Relaxed surfaces of ScTaN2 (P4/mmm)

Miller indices refer to the conventional cell with roughly a = 3.1 Å, c = 4.4 Å. A slab's termination, or an adsorbate's site, needn't be the most stable one. Unless it was free, the lattice is the bulk crystal's, which may come from another functional.

A (110) slab (14 N, 7 Sc and 7 Ta atoms), relaxed in r2SCAN:
28
Lattice="4.391 0 0 0 4.4281 0 0 0 28.1843" pbc="T T F"
Sc 0 0 7.437
N 2.195 0 7.37
N 0 2.214 7.42
Ta 2.195 2.214 7.638
N 0 0 9.629
Ta 2.195 0 9.606
Sc 0 2.214 9.667
N 2.195 2.214 9.719
Sc 0 0 11.88
N 2.195 0 11.852
N 0 2.214 11.877
Ta 2.195 2.214 11.93
N 0 0 14.092
Ta 2.195 0 14.092
Sc 0 2.214 14.092
N 2.195 2.214 14.092
Sc 0 0 16.304
N 2.195 0 16.332
N 0 2.214 16.307
Ta 2.195 2.214 16.254
Sc 0 2.214 18.517
N 2.195 2.214 18.465
N 0 0 18.555
Ta 2.195 0 18.578
Ta 2.195 2.214 20.546
Sc 0 0 20.747
N 2.195 0 20.814
N 0 2.214 20.764

A (001) slab (8 N, 4 Sc and 4 Ta atoms), relaxed in r2SCAN with the first 8 atoms held:
16
Lattice="3.1311 0 0 0 3.1311 0 0 0 30.2684" pbc="T T F"
Sc 0 0 11.841
N 1.566 1.566 11.841
N 0 0 14.036
Ta 1.566 1.566 14.036
Sc 0 0 16.232
N 1.566 1.566 16.232
N 0 0 18.427
Ta 1.566 1.566 18.427
Sc 0 0 7.469
N 1.566 1.566 7.459
N 0 0 9.603
Ta 1.566 1.566 9.65
Sc 0 0 20.621
N 1.566 1.566 20.597
Ta 1.566 1.566 22.645
N 0 0 22.937
